Relaxed structures from a DFT study of SiMe3(NMe2) adsorbed on bare GaN(10-10)

They can include metastable forms and reference structures, such as a clean host or a free molecule. Learned potentials proposed many of the starting structures, and made any amorphous part.

A slab (C5Ga48H15N49Si), relaxed in r2SCAN+rVV10 with the first 48 atoms held:
118
Lattice="10.8451 0 0 -4.9375 9.0948 0 0 0 30" pbc="T T F"
N 8.517 0.959 5
N 0.464 2.475 5
N 3.256 3.991 5
N 6.048 5.507 5
N -2.005 7.022 5
N 0.787 8.538 5
Ga 1.319 0.9 5.248
Ga 4.111 2.416 5.248
Ga 6.903 3.932 5.249
Ga -1.15 5.448 5.248
Ga 1.642 6.963 5.248
Ga 4.434 8.479 5.248
Ga 6.825 0.746 5.797
Ga -1.228 2.262 5.797
Ga 1.564 3.777 5.797
Ga 4.356 5.293 5.797
Ga -3.697 6.809 5.797
Ga -0.904 8.325 5.797
N 3.105 0.939 5.881
N 5.897 2.455 5.882
N -2.155 3.97 5.882
N 0.637 5.486 5.881
N 3.429 7.002 5.881
N -4.624 8.518 5.881
N 7.118 0.207 7.729
N -0.935 1.723 7.729
N 1.857 3.238 7.729
N 4.649 4.754 7.729
N -3.404 6.27 7.729
N -0.612 7.786 7.729
Ga -0.011 0.02 7.779
Ga 2.781 1.536 7.779
Ga 5.574 3.052 7.779
Ga -2.48 4.567 7.779
Ga 0.313 6.083 7.779
Ga 3.105 7.599 7.779
N 1.699 0.199 8.649
Ga 8.215 1.515 8.622
N 4.491 1.715 8.649
Ga 0.163 3.03 8.622
N 7.283 3.232 8.65
Ga 2.955 4.546 8.622
N -0.769 4.747 8.649
Ga 5.747 6.062 8.622
N 2.023 6.262 8.649
Ga -2.306 7.577 8.622
N 4.815 7.778 8.649
Ga 0.486 9.093 8.622
Ga 1.398 0.754 10.505
N 8.518 0.954 10.476
Ga 4.19 2.267 10.508
N 0.465 2.473 10.478
Ga 6.977 3.796 10.507
N 3.261 3.986 10.476
Ga -1.075 5.308 10.503
N 6.059 5.516 10.489
Ga 1.716 6.827 10.505
N -2.003 7.019 10.479
Ga 4.515 8.332 10.507
N 0.774 8.534 10.488
Ga 6.804 0.776 11.336
Ga 9.597 2.294 11.338
Ga 1.55 3.81 11.339
Ga 4.343 5.327 11.338
N 3.09 0.963 11.396
N 5.886 2.481 11.401
N -2.17 3.998 11.398
N 0.623 5.511 11.395
Ga -3.69 6.851 11.388
N 3.412 7.025 11.399
Ga -0.943 8.344 11.385
N -4.637 8.542 11.392
N 7.137 0.183 13.234
N 9.92 1.694 13.23
N 1.877 3.213 13.232
N 4.66 4.726 13.238
Ga 2.785 1.483 13.317
Ga 5.589 3.019 13.33
Ga -2.469 4.55 13.315
Ga 0.321 6.064 13.306
N -3.37 6.271 13.276
Ga 3.122 7.568 13.326
N -0.629 7.758 13.268
Ga -4.91 9.083 13.308
Ga 5.344 0.131 13.84
Ga 0.089 3.166 13.847
Ga 5.677 6.205 13.844
Ga 8.135 1.666 13.856
Ga 2.871 4.695 13.858
N 1.68 0.222 14.141
N 4.491 1.707 14.122
N 7.284 3.24 14.139
N -0.764 4.741 14.123
N 2.013 6.268 14.135
N 4.819 7.779 14.117
Ga -2.364 7.693 14.166
H -0.159 6.469 15.886
H -2.173 5.188 15.964
N -2.093 7.288 16.221
H 5.721 8.358 16.217
H 3.542 1.254 16.288
H 7.094 5.956 16.27
H -0.175 8.19 16.366
H 1.887 1.765 16.465
C -2.692 5.96 16.533
C -0.638 7.212 16.523
C 2.679 1.197 16.956
C 6.128 8.394 17.23
Si -2.871 8.571 17.303
H -2.604 5.737 17.6
H -0.479 6.926 17.567
H 10.633 0.17 17.733
H 5.782 7.509 17.77
H 2.939 1.687 17.899
C -2.329 8.15 19.052
H -1.275 8.371 19.234
H -2.52 7.119 19.354
H -2.907 8.79 19.725

A slab (C5Ga48H15N49Si), relaxed in r2SCAN+rVV10 with the first 48 atoms held:
118
Lattice="10.8451 0 0 -4.9375 9.0948 0 0 0 30" pbc="T T F"
N 8.517 0.959 5
N 0.464 2.475 5
N 3.256 3.991 5
N 6.048 5.507 5
N -2.005 7.022 5
N 0.787 8.538 5
Ga 1.319 0.9 5.248
Ga 4.111 2.416 5.248
Ga 6.903 3.932 5.249
Ga -1.15 5.448 5.248
Ga 1.642 6.963 5.248
Ga 4.434 8.479 5.248
Ga 6.825 0.746 5.797
Ga -1.228 2.262 5.797
Ga 1.564 3.777 5.797
Ga 4.356 5.293 5.797
Ga -3.697 6.809 5.797
Ga -0.904 8.325 5.797
N 3.105 0.939 5.881
N 5.897 2.455 5.882
N -2.155 3.97 5.882
N 0.637 5.486 5.881
N 3.429 7.002 5.881
N -4.624 8.518 5.881
N 7.118 0.207 7.729
N -0.935 1.723 7.729
N 1.857 3.238 7.729
N 4.649 4.754 7.729
N -3.404 6.27 7.729
N -0.612 7.786 7.729
Ga -0.011 0.02 7.779
Ga 2.781 1.536 7.779
Ga 5.574 3.052 7.779
Ga -2.48 4.567 7.779
Ga 0.313 6.083 7.779
Ga 3.105 7.599 7.779
N 1.699 0.199 8.649
Ga 8.215 1.515 8.622
N 4.491 1.715 8.649
Ga 0.163 3.03 8.622
N 7.283 3.232 8.65
Ga 2.955 4.546 8.622
N -0.769 4.747 8.649
Ga 5.747 6.062 8.622
N 2.023 6.262 8.649
Ga -2.306 7.577 8.622
N 4.815 7.778 8.649
Ga 0.486 9.093 8.622
Ga 1.398 0.754 10.508
N 8.514 0.955 10.48
Ga 4.19 2.27 10.508
N 0.465 2.471 10.479
Ga 6.979 3.789 10.509
N 3.259 3.988 10.479
Ga -1.075 5.307 10.505
N 6.052 5.506 10.481
Ga 1.72 6.824 10.505
N -2.002 7.022 10.482
Ga 4.512 8.337 10.508
N 0.786 8.535 10.481
Ga 9.597 2.292 11.342
Ga 1.548 3.809 11.341
Ga 4.341 5.327 11.345
Ga 6.802 0.775 11.355
N 3.091 0.964 11.398
N 5.884 2.481 11.401
N -2.169 3.996 11.4
N 0.623 5.511 11.394
Ga -3.71 6.844 11.352
N 3.415 7.028 11.401
Ga -0.92 8.357 11.364
N 6.206 8.543 11.402
N 7.127 0.183 13.245
N 9.921 1.696 13.24
N 1.871 3.213 13.237
N 4.664 4.731 13.242
N -3.388 6.248 13.246
Ga 2.802 1.501 13.326
Ga 5.584 3.017 13.332
Ga 8.377 4.538 13.327
Ga 0.327 6.057 13.309
Ga 3.122 7.573 13.328
N -0.6 7.767 13.252
Ga -4.926 9.085 13.333
Ga 5.354 0.135 13.938
Ga 8.133 1.659 13.869
Ga 0.085 3.171 13.855
Ga 2.877 4.689 13.864
Ga 5.669 6.209 13.871
Ga -2.381 7.716 13.918
N 1.697 0.21 14.137
N 4.484 1.725 14.135
N 7.28 3.235 14.135
N -0.768 4.747 14.125
N 2.019 6.263 14.124
N 4.813 7.783 14.137
H 1.082 7.742 15.714
H -1.506 6.305 15.794
H 5.13 0.194 16.204
H -2.312 7.866 16.302
H 0.149 4.923 16.505
C 0.765 8.408 16.534
C -1.832 6.934 16.636
H 1.678 8.779 17.008
H 1.821 4.985 17.084
H -2.584 6.363 17.185
C 0.769 4.912 17.404
Si -0.35 7.41 17.686
H 0.637 3.941 17.899
N 0.399 5.989 18.304
H 3.465 0.244 18.701
C -0.879 8.509 19.095
H 2.274 6.144 19.297
C 1.204 5.997 19.509
H -0.03 8.943 19.626
H -1.496 7.971 19.818
H 1.104 5.041 20.036
H 0.88 6.786 20.187

A slab (C5Ga48H15N49Si), relaxed in r2SCAN+rVV10 with the first 48 atoms held:
118
Lattice="10.8451 0 0 -4.9375 9.0948 0 0 0 30" pbc="T T F"
N 8.517 0.959 5
N 0.464 2.475 5
N 3.256 3.991 5
N 6.048 5.507 5
N -2.005 7.022 5
N 0.787 8.538 5
Ga 1.319 0.9 5.248
Ga 4.111 2.416 5.248
Ga 6.903 3.932 5.249
Ga -1.15 5.448 5.248
Ga 1.642 6.963 5.248
Ga 4.434 8.479 5.248
Ga 6.825 0.746 5.797
Ga -1.228 2.262 5.797
Ga 1.564 3.777 5.797
Ga 4.356 5.293 5.797
Ga -3.697 6.809 5.797
Ga -0.904 8.325 5.797
N 3.105 0.939 5.881
N 5.897 2.455 5.882
N -2.155 3.97 5.882
N 0.637 5.486 5.881
N 3.429 7.002 5.881
N -4.624 8.518 5.881
N 7.118 0.207 7.729
N -0.935 1.723 7.729
N 1.857 3.238 7.729
N 4.649 4.754 7.729
N -3.404 6.27 7.729
N -0.612 7.786 7.729
Ga -0.011 0.02 7.779
Ga 2.781 1.536 7.779
Ga 5.574 3.052 7.779
Ga -2.48 4.567 7.779
Ga 0.313 6.083 7.779
Ga 3.105 7.599 7.779
N 1.699 0.199 8.649
Ga 8.215 1.515 8.622
N 4.491 1.715 8.649
Ga 0.163 3.03 8.622
N 7.283 3.232 8.65
Ga 2.955 4.546 8.622
N -0.769 4.747 8.649
Ga 5.747 6.062 8.622
N 2.023 6.262 8.649
Ga -2.306 7.577 8.622
N 4.815 7.778 8.649
Ga 0.486 9.093 8.622
Ga 1.393 0.763 10.505
N 8.519 0.954 10.47
Ga 4.195 2.275 10.508
N 0.449 2.473 10.483
Ga 6.976 3.797 10.495
N 3.263 3.989 10.476
Ga -1.078 5.3 10.508
N 6.049 5.506 10.473
Ga 1.716 6.827 10.504
N -2.008 7.015 10.479
Ga 4.512 8.336 10.504
N 0.797 8.55 10.485
Ga 1.545 3.806 11.329
Ga -0.918 8.357 11.332
Ga 6.843 0.775 11.388
N 3.096 0.966 11.397
Ga 9.583 2.263 11.386
N 5.908 2.484 11.416
N 8.658 3.978 11.416
Ga 4.345 5.337 11.354
N 0.619 5.509 11.395
Ga 7.118 6.842 11.358
N 3.408 7.031 11.392
N -4.637 8.55 11.393
N 1.872 3.214 13.231
N 4.666 4.716 13.213
N -3.384 6.233 13.223
N -0.6 7.761 13.233
N 7.148 0.233 13.258
Ga 2.794 1.504 13.322
N 9.874 1.711 13.252
Ga 5.564 3.005 13.279
Ga -2.436 4.548 13.28
Ga 0.332 6.056 13.32
Ga 3.135 7.592 13.318
Ga 5.885 9.083 13.318
Ga 5.364 0.134 13.849
Ga 0.082 3.152 13.845
Ga 2.875 4.706 13.822
Ga -2.398 7.729 13.829
Ga 5.701 6.137 14.02
N 1.686 0.206 14.124
N 4.495 1.71 14.129
N -0.765 4.738 14.122
N 2.023 6.278 14.122
N 4.828 7.75 14.093
Ga 8.24 1.476 14.322
N 7.255 3.283 14.302
Si 6.97 3.814 15.947
N 6.037 5.427 15.935
H 9.743 0.549 16.139
C 8.669 0.748 16.115
H 4.135 4.493 16.12
H -3.097 6.655 16.233
H 3.237 8.873 16.216
H 4.129 6.266 16.299
H 4.94 2.448 16.434
H -1.683 4.922 16.405
H 6.184 7.478 16.411
C 4.677 5.348 16.527
C 6.731 6.553 16.611
C 5.895 2.647 16.922
C 8.535 4.175 16.89
H 8.409 1.362 16.973
H 6.396 1.684 17.027
H -1.706 3.27 16.96
H 4.732 5.216 17.611
H 6.788 6.385 17.69
H 5.722 3.037 17.929
H 8.299 4.492 17.91
